Relaxed structures from a DFT study of TaCp(CO) adsorbed on Si-terminated TaSi2(10-12)

They can include metastable forms and reference structures, such as a clean host or a free molecule. Learned potentials proposed many of the starting structures, and made any amorphous part.

A slab (C6H5OSi60Ta28), relaxed in rev-vdW-DF2 with the first 45 atoms held:
100
Lattice="14.3049 0 0 -4.6427 10.6756 0 0 0 25" pbc="T T F"
Si 10.787 1.638 6
Si 6.519 2.264 6.038
Si -0.298 5.197 6
Si 9.74 5.822 6.038
Si 2.923 8.755 6
Si -1.344 9.381 6.038
Si 13.721 0.529 6.488
Si 2.636 4.087 6.488
Si 5.857 7.646 6.488
Ta 8.317 0.564 6.88
Si 4.068 1.101 6.86
Ta 11.538 4.123 6.88
Si 7.289 4.66 6.86
Ta 0.454 7.681 6.88
Si 10.509 8.218 6.86
Ta 0.257 3.004 7.31
Ta 3.478 6.563 7.31
Ta 6.698 10.121 7.31
Ta 1.67 0.107 7.74
Ta 4.891 3.665 7.74
Ta 8.112 7.224 7.74
Si 9.069 3.049 7.759
Si -2.015 6.607 7.759
Si 1.205 10.166 7.759
Si 12.182 1.921 8.132
Si 1.098 5.48 8.132
Si 4.319 9.038 8.132
Si 6.761 2.045 8.581
Si 2.493 2.671 8.62
Si 9.981 5.604 8.581
Si 5.714 6.229 8.62
Si -1.103 9.162 8.581
Si 8.935 9.788 8.62
Si 9.695 0.936 9.069
Si -1.389 4.494 9.069
Si 1.831 8.053 9.069
Si 0.042 1.508 9.442
Si 3.263 5.067 9.442
Si 6.483 8.625 9.442
Ta 4.291 0.971 9.461
Ta 7.512 4.53 9.461
Ta 10.733 8.088 9.461
Ta 10.536 3.411 9.891
Ta -0.548 6.97 9.891
Ta 2.672 10.528 9.891
Ta 11.945 0.497 10.271
Si 5.031 3.439 10.293
Ta 0.863 4.081 10.292
Si 8.275 7.01 10.347
Ta 4.089 7.626 10.343
Si -2.809 10.565 10.319
Si 8.174 2.319 10.675
Si 11.414 5.862 10.678
Si 0.327 9.435 10.691
Si 12.766 3.053 11.145
Si 5.998 6.011 11.128
Si 2.674 2.443 11.247
Si 1.702 6.627 11.163
Si 4.913 10.195 11.195
Si 9.172 9.621 11.3
Si 5.653 1.351 11.709
Si 8.845 4.924 11.706
Si -2.197 8.445 11.69
Ta 3.505 4.948 12.043
Ta 0.266 1.393 12.063
Ta 6.766 8.493 12.066
Si 10.288 2.015 12.225
Si -0.67 5.487 12.208
Si 2.518 9.071 12.163
Ta 3.366 0.215 12.357
Ta 6.507 3.746 12.358
Ta 9.787 7.355 12.427
Si 12.059 0.526 12.843
Ta 7.911 0.918 12.819
Ta 11.109 4.517 12.848
Ta 0.058 8.035 12.846
Si 1.148 3.884 12.922
Si 4.405 7.335 13.039
Si 4.105 2.612 13.237
Si -3.404 9.846 13.331
Si 6.385 5.982 13.534
Si -1.27 3.001 13.566
Si 1.798 6.325 13.583
Si -2.193 6.868 13.629
Si 4.747 9.66 13.613
Si 1.021 10.431 13.618
Si 8.805 3.376 13.664
C 8.01 7.708 13.806
Ta 8.641 9.59 14.305
O 7.539 6.659 14.604
H 11.482 0.765 16.036
H -0.169 1.278 16.143
C 12.271 0.03 16.183
C 13.669 0.302 16.245
H 6.501 8.765 16.322
C 7.447 9.301 16.345
C 8.731 8.706 16.512
C 9.708 9.744 16.456
H 8.922 7.642 16.629
H -3.522 9.618 16.559

A slab (C6H5OSi60Ta28), relaxed in rev-vdW-DF2 with the first 45 atoms held:
100
Lattice="14.3049 0 0 -4.6427 10.6756 0 0 0 25" pbc="T T F"
Si 10.787 1.638 6
Si 6.519 2.264 6.038
Si -0.298 5.197 6
Si 9.74 5.822 6.038
Si 2.923 8.755 6
Si -1.344 9.381 6.038
Si 13.721 0.529 6.488
Si 2.636 4.087 6.488
Si 5.857 7.646 6.488
Ta 8.317 0.564 6.88
Si 4.068 1.101 6.86
Ta 11.538 4.123 6.88
Si 7.289 4.66 6.86
Ta 0.454 7.681 6.88
Si 10.509 8.218 6.86
Ta 0.257 3.004 7.31
Ta 3.478 6.563 7.31
Ta 6.698 10.121 7.31
Ta 1.67 0.107 7.74
Ta 4.891 3.665 7.74
Ta 8.112 7.224 7.74
Si 9.069 3.049 7.759
Si -2.015 6.607 7.759
Si 1.205 10.166 7.759
Si 12.182 1.921 8.132
Si 1.098 5.48 8.132
Si 4.319 9.038 8.132
Si 6.761 2.045 8.581
Si 2.493 2.671 8.62
Si 9.981 5.604 8.581
Si 5.714 6.229 8.62
Si -1.103 9.162 8.581
Si 8.935 9.788 8.62
Si 9.695 0.936 9.069
Si -1.389 4.494 9.069
Si 1.831 8.053 9.069
Si 0.042 1.508 9.442
Si 3.263 5.067 9.442
Si 6.483 8.625 9.442
Ta 4.291 0.971 9.461
Ta 7.512 4.53 9.461
Ta 10.733 8.088 9.461
Ta 10.536 3.411 9.891
Ta -0.548 6.97 9.891
Ta 2.672 10.528 9.891
Ta 11.945 0.498 10.315
Si 5.072 3.453 10.348
Ta 0.862 4.081 10.315
Si 8.266 7.013 10.32
Ta 4.092 7.637 10.317
Si -2.829 10.559 10.314
Si 8.161 2.297 10.714
Si 11.412 5.907 10.683
Si 0.314 9.444 10.697
Si 4.913 10.148 11.139
Si 2.689 2.446 11.213
Si 12.79 3.075 11.166
Si 1.701 6.651 11.179
Si 5.935 5.961 11.269
Si 9.146 9.563 11.257
Si 8.94 4.916 11.576
Si 5.615 1.354 11.671
Si -2.225 8.482 11.718
Ta 0.261 1.395 12.049
Si 10.36 1.915 11.979
Ta 3.505 4.966 12.03
Ta 6.726 8.511 12.044
Si -0.663 5.476 12.197
Si 2.548 8.999 12.216
Ta 3.311 0.231 12.39
Ta 9.769 7.339 12.4
Ta 6.623 3.712 12.561
Ta 11.17 4.483 12.811
Ta 0.037 8.01 12.824
Ta 7.842 0.946 12.893
Si 12.151 0.291 13
Si 1.167 3.803 12.96
Si 4.361 7.412 12.962
Si 4.023 2.697 13.236
Si 7.342 6.268 13.306
Si -3.735 9.773 13.257
Si 12.742 2.642 13.599
Si 1.635 6.164 13.587
Si -2.193 6.869 13.602
Si 5.113 10.052 13.578
Si 0.966 10.324 13.561
C 8.175 2.748 14.044
Si 8.937 4.479 13.962
O 6.896 2.438 14.388
Ta 10.235 1.905 14.541
C 10.664 0.51 16.445
H 12.696 1.462 16.417
H 6.256 10.127 16.357
C 11.616 1.573 16.482
H 8.423 0.533 16.649
C 9.364 1.076 16.631
C 10.905 2.794 16.681
H 11.343 3.786 16.749
C 9.519 2.48 16.781
H 8.712 3.193 16.931

A slab (C6H5OSi60Ta28), relaxed in rev-vdW-DF2 with the first 45 atoms held:
100
Lattice="14.3049 0 0 -4.6427 10.6756 0 0 0 25" pbc="T T F"
Si 10.787 1.638 6
Si 6.519 2.264 6.038
Si -0.298 5.197 6
Si 9.74 5.822 6.038
Si 2.923 8.755 6
Si -1.344 9.381 6.038
Si 13.721 0.529 6.488
Si 2.636 4.087 6.488
Si 5.857 7.646 6.488
Ta 8.317 0.564 6.88
Si 4.068 1.101 6.86
Ta 11.538 4.123 6.88
Si 7.289 4.66 6.86
Ta 0.454 7.681 6.88
Si 10.509 8.218 6.86
Ta 0.257 3.004 7.31
Ta 3.478 6.563 7.31
Ta 6.698 10.121 7.31
Ta 1.67 0.107 7.74
Ta 4.891 3.665 7.74
Ta 8.112 7.224 7.74
Si 9.069 3.049 7.759
Si -2.015 6.607 7.759
Si 1.205 10.166 7.759
Si 12.182 1.921 8.132
Si 1.098 5.48 8.132
Si 4.319 9.038 8.132
Si 6.761 2.045 8.581
Si 2.493 2.671 8.62
Si 9.981 5.604 8.581
Si 5.714 6.229 8.62
Si -1.103 9.162 8.581
Si 8.935 9.788 8.62
Si 9.695 0.936 9.069
Si -1.389 4.494 9.069
Si 1.831 8.053 9.069
Si 0.042 1.508 9.442
Si 3.263 5.067 9.442
Si 6.483 8.625 9.442
Ta 4.291 0.971 9.461
Ta 7.512 4.53 9.461
Ta 10.733 8.088 9.461
Ta 10.536 3.411 9.891
Ta -0.548 6.97 9.891
Ta 2.672 10.528 9.891
Si 5.054 3.447 10.318
Ta 0.863 4.058 10.292
Si 8.241 7.008 10.312
Ta 4.071 7.623 10.283
Si -2.806 10.558 10.316
Ta 11.96 0.504 10.375
Si 8.183 2.332 10.712
Si 11.408 5.878 10.691
Si 0.313 9.44 10.698
Si 12.766 3.071 11.193
Si 1.694 6.631 11.169
Si 9.179 9.554 11.181
Si 4.913 10.218 11.173
Si 2.729 2.467 11.254
Si 5.939 6.052 11.312
Si 5.644 1.37 11.727
Si 8.861 4.924 11.73
Si -2.21 8.461 11.751
Ta 0.316 1.441 11.988
Ta 3.519 4.969 12.028
Ta 6.722 8.529 11.997
Si 10.386 1.915 12.222
Si -0.666 5.463 12.188
Si 2.529 9.044 12.181
Ta 9.783 7.318 12.345
Ta 3.313 0.23 12.405
Ta 6.536 3.803 12.407
Ta 7.916 0.91 12.846
Ta 11.152 4.456 12.826
Ta 0.065 8.03 12.831
Si 1.112 3.815 12.93
Si 4.307 7.381 12.912
Si 12.446 0.152 13.115
Si 4.151 2.665 13.258
Si -3.843 9.889 13.281
Si 7.426 6.3 13.361
Si 12.687 2.532 13.597
Si 8.878 3.315 13.638
Si 1.662 6.181 13.569
Si 4.867 9.695 13.551
Si 1.001 10.416 13.614
Si -2.256 6.845 13.703
C 10.209 8.18 14.439
Ta 8.236 8.576 14.569
O -2.943 7.824 15.041
H 11.164 0.07 16.086
H 5.509 8.24 16.054
C 6.538 8.513 16.279
C 7.069 9.832 16.312
C 7.585 7.607 16.643
H 7.491 6.529 16.733
C 8.441 9.747 16.678
H 9.13 10.583 16.768
C 8.757 8.374 16.895
H 9.731 7.982 17.18

A slab (C6H5OSi60Ta28), relaxed in rev-vdW-DF2 with the first 45 atoms held:
100
Lattice="14.3049 0 0 -4.6427 10.6756 0 0 0 25" pbc="T T F"
Si 10.787 1.638 6
Si 6.519 2.264 6.038
Si -0.298 5.197 6
Si 9.74 5.822 6.038
Si 2.923 8.755 6
Si -1.344 9.381 6.038
Si 13.721 0.529 6.488
Si 2.636 4.087 6.488
Si 5.857 7.646 6.488
Ta 8.317 0.564 6.88
Si 4.068 1.101 6.86
Ta 11.538 4.123 6.88
Si 7.289 4.66 6.86
Ta 0.454 7.681 6.88
Si 10.509 8.218 6.86
Ta 0.257 3.004 7.31
Ta 3.478 6.563 7.31
Ta 6.698 10.121 7.31
Ta 1.67 0.107 7.74
Ta 4.891 3.665 7.74
Ta 8.112 7.224 7.74
Si 9.069 3.049 7.759
Si -2.015 6.607 7.759
Si 1.205 10.166 7.759
Si 12.182 1.921 8.132
Si 1.098 5.48 8.132
Si 4.319 9.038 8.132
Si 6.761 2.045 8.581
Si 2.493 2.671 8.62
Si 9.981 5.604 8.581
Si 5.714 6.229 8.62
Si -1.103 9.162 8.581
Si 8.935 9.788 8.62
Si 9.695 0.936 9.069
Si -1.389 4.494 9.069
Si 1.831 8.053 9.069
Si 0.042 1.508 9.442
Si 3.263 5.067 9.442
Si 6.483 8.625 9.442
Ta 4.291 0.971 9.461
Ta 7.512 4.53 9.461
Ta 10.733 8.088 9.461
Ta 10.536 3.411 9.891
Ta -0.548 6.97 9.891
Ta 2.672 10.528 9.891
Ta 11.953 0.492 10.336
Si 5.054 3.454 10.316
Ta 0.867 4.069 10.296
Si 8.24 7.011 10.321
Ta 4.085 7.639 10.31
Si -2.8 10.571 10.306
Si 8.171 2.328 10.691
Si 11.434 5.86 10.668
Si 0.304 9.442 10.696
Si 12.772 3.062 11.17
Si 1.691 6.637 11.163
Si 9.169 9.559 11.236
Si 4.906 10.218 11.217
Si 2.711 2.464 11.251
Si 5.934 6.054 11.32
Si 5.626 1.378 11.719
Si 8.871 4.904 11.698
Si -2.223 8.495 11.749
Ta 0.301 1.41 12.019
Ta 3.511 4.979 12.036
Ta 6.702 8.554 12.055
Si 2.473 9.033 12.143
Si 10.369 1.914 12.211
Si -0.668 5.484 12.176
Ta 9.834 7.289 12.321
Ta 3.307 0.231 12.406
Ta 6.551 3.803 12.402
Ta 7.88 0.922 12.808
Ta 11.143 4.474 12.829
Ta 0.045 8.031 12.839
Si 1.125 3.865 12.929
Si 12.301 0.47 13.004
Si 4.278 7.449 12.963
Si 4.132 2.677 13.246
Si 7.473 6.248 13.341
Si -3.795 9.815 13.299
Si 12.977 2.857 13.599
Si 8.881 3.288 13.634
Si 1.722 6.256 13.576
Si -2.178 6.818 13.604
Si 0.996 10.429 13.611
Si 4.721 9.729 13.738
C 7.012 9.682 14.069
Ta 8.539 8.352 14.526
O 5.905 9.923 14.934
H 10.946 7.386 16.285
H 8.712 5.887 16.412
C 9.936 7.758 16.437
C 8.76 6.969 16.5
C 9.56 9.13 16.578
H -4.066 9.979 16.588
C 7.653 7.848 16.704
H 6.608 7.554 16.771
C 8.148 9.179 16.758
H 7.541 10.071 16.877

A slab (C6H5OSi60Ta28), relaxed in rev-vdW-DF2 with the first 45 atoms held:
100
Lattice="14.3049 0 0 -4.6427 10.6756 0 0 0 25" pbc="T T F"
Si 10.787 1.638 6
Si 6.519 2.264 6.038
Si -0.298 5.197 6
Si 9.74 5.822 6.038
Si 2.923 8.755 6
Si -1.344 9.381 6.038
Si 13.721 0.529 6.488
Si 2.636 4.087 6.488
Si 5.857 7.646 6.488
Ta 8.317 0.564 6.88
Si 4.068 1.101 6.86
Ta 11.538 4.123 6.88
Si 7.289 4.66 6.86
Ta 0.454 7.681 6.88
Si 10.509 8.218 6.86
Ta 0.257 3.004 7.31
Ta 3.478 6.563 7.31
Ta 6.698 10.121 7.31
Ta 1.67 0.107 7.74
Ta 4.891 3.665 7.74
Ta 8.112 7.224 7.74
Si 9.069 3.049 7.759
Si -2.015 6.607 7.759
Si 1.205 10.166 7.759
Si 12.182 1.921 8.132
Si 1.098 5.48 8.132
Si 4.319 9.038 8.132
Si 6.761 2.045 8.581
Si 2.493 2.671 8.62
Si 9.981 5.604 8.581
Si 5.714 6.229 8.62
Si -1.103 9.162 8.581
Si 8.935 9.788 8.62
Si 9.695 0.936 9.069
Si -1.389 4.494 9.069
Si 1.831 8.053 9.069
Si 0.042 1.508 9.442
Si 3.263 5.067 9.442
Si 6.483 8.625 9.442
Ta 4.291 0.971 9.461
Ta 7.512 4.53 9.461
Ta 10.733 8.088 9.461
Ta 10.536 3.411 9.891
Ta -0.548 6.97 9.891
Ta 2.672 10.528 9.891
Ta 11.945 0.499 10.34
Si 5.047 3.44 10.302
Ta 0.869 4.077 10.314
Si 8.259 7 10.295
Ta 4.076 7.63 10.298
Si -2.804 10.56 10.352
Si 8.169 2.324 10.693
Si 11.412 5.879 10.67
Si 0.31 9.445 10.711
Si 2.745 2.483 11.22
Si 12.795 3.033 11.197
Si 5.92 6.018 11.23
Si 1.68 6.637 11.17
Si 9.21 9.568 11.153
Si 4.905 10.185 11.159
Si 5.616 1.35 11.739
Si 8.839 4.906 11.721
Si -2.216 8.452 11.699
Ta 3.517 4.985 12.018
Ta 6.744 8.535 12.016
Ta 0.339 1.352 12.104
Si 10.36 1.954 12.18
Si -0.707 5.493 12.212
Si 2.524 9.042 12.177
Ta 6.519 3.789 12.379
Ta 9.741 7.284 12.357
Ta 3.259 0.276 12.505
Ta 7.902 0.913 12.829
Ta 11.121 4.484 12.791
Ta 0.045 8.033 12.847
Si 1.126 3.931 12.944
Si 4.366 7.434 12.933
Si 12.031 0.286 13.099
Si 7.314 6.198 13.234
Si 4.179 2.722 13.263
Si 8.851 3.319 13.622
Si 1.751 6.284 13.589
Si -2.24 6.866 13.634
Si 4.987 9.839 13.568
Si 1.05 10.397 13.64
Si 12.759 2.791 13.688
Si 9.274 9.372 13.656
C 1.37 0.463 13.927
O -2.192 10.543 14.348
Ta 13.861 0.878 14.866
H 11.501 0.418 16.832
H 8.748 9.157 16.813
C 0.547 0.179 16.945
C 12.577 0.571 16.881
C 8.931 10.227 16.859
H -3.132 10.352 16.919
C 0.338 1.584 17.023
C 13.238 1.831 16.985
H 12.756 2.803 17.045
H 1.119 2.34 17.079

A slab (C6H5OSi60Ta28), relaxed in rev-vdW-DF2 with the first 45 atoms held:
100
Lattice="14.3049 0 0 -4.6427 10.6756 0 0 0 25" pbc="T T F"
Si 10.787 1.638 6
Si 6.519 2.264 6.038
Si -0.298 5.197 6
Si 9.74 5.822 6.038
Si 2.923 8.755 6
Si -1.344 9.381 6.038
Si 13.721 0.529 6.488
Si 2.636 4.087 6.488
Si 5.857 7.646 6.488
Ta 8.317 0.564 6.88
Si 4.068 1.101 6.86
Ta 11.538 4.123 6.88
Si 7.289 4.66 6.86
Ta 0.454 7.681 6.88
Si 10.509 8.218 6.86
Ta 0.257 3.004 7.31
Ta 3.478 6.563 7.31
Ta 6.698 10.121 7.31
Ta 1.67 0.107 7.74
Ta 4.891 3.665 7.74
Ta 8.112 7.224 7.74
Si 9.069 3.049 7.759
Si -2.015 6.607 7.759
Si 1.205 10.166 7.759
Si 12.182 1.921 8.132
Si 1.098 5.48 8.132
Si 4.319 9.038 8.132
Si 6.761 2.045 8.581
Si 2.493 2.671 8.62
Si 9.981 5.604 8.581
Si 5.714 6.229 8.62
Si -1.103 9.162 8.581
Si 8.935 9.788 8.62
Si 9.695 0.936 9.069
Si -1.389 4.494 9.069
Si 1.831 8.053 9.069
Si 0.042 1.508 9.442
Si 3.263 5.067 9.442
Si 6.483 8.625 9.442
Ta 4.291 0.971 9.461
Ta 7.512 4.53 9.461
Ta 10.733 8.088 9.461
Ta 10.536 3.411 9.891
Ta -0.548 6.97 9.891
Ta 2.672 10.528 9.891
Ta 11.948 0.481 10.283
Si 5.043 3.44 10.306
Ta 0.863 4.081 10.287
Si 8.271 7.006 10.325
Ta 4.078 7.626 10.33
Si -2.803 10.561 10.322
Si 8.174 2.32 10.681
Si 11.419 5.868 10.68
Si 0.326 9.438 10.69
Si 12.772 3.053 11.142
Si 2.675 2.441 11.246
Si 5.95 6.013 11.175
Si 1.698 6.628 11.157
Si 4.91 10.2 11.185
Si 9.199 9.616 11.314
Si 5.661 1.368 11.712
Si 8.868 4.894 11.693
Si -2.205 8.455 11.712
Ta 3.478 4.937 12.021
Ta 0.267 1.389 12.064
Ta 6.785 8.508 12.069
Si 10.329 1.962 12.224
Si -0.665 5.475 12.184
Si 2.519 9.068 12.153
Ta 3.375 0.221 12.366
Ta 6.537 3.768 12.373
Ta 9.793 7.317 12.395
Ta 7.918 0.911 12.819
Ta 11.128 4.496 12.844
Ta 0.064 8.033 12.841
Si 12.118 0.451 12.863
Si 1.137 3.872 12.922
Si 4.401 7.314 13.035
Si 4.117 2.637 13.24
Si -3.374 9.919 13.42
Si 13.002 2.928 13.559
Si 6.472 6.1 13.565
Si 1.788 6.3 13.572
Si -2.149 6.819 13.625
Si 4.747 9.638 13.594
Si 1.031 10.434 13.615
Si 8.851 3.332 13.654
C 7.791 7.456 13.684
O 8.995 7.367 14.373
Ta 8.69 9.461 14.361
H 11.411 0.856 15.717
H -0.248 1.429 15.859
C 12.207 0.164 15.982
C 13.597 0.47 16.082
H 6.449 8.931 16.392
C 7.393 9.473 16.366
C 9.639 9.979 16.527
C 8.672 8.952 16.707
H -3.598 9.893 16.706
H 8.883 7.925 16.994
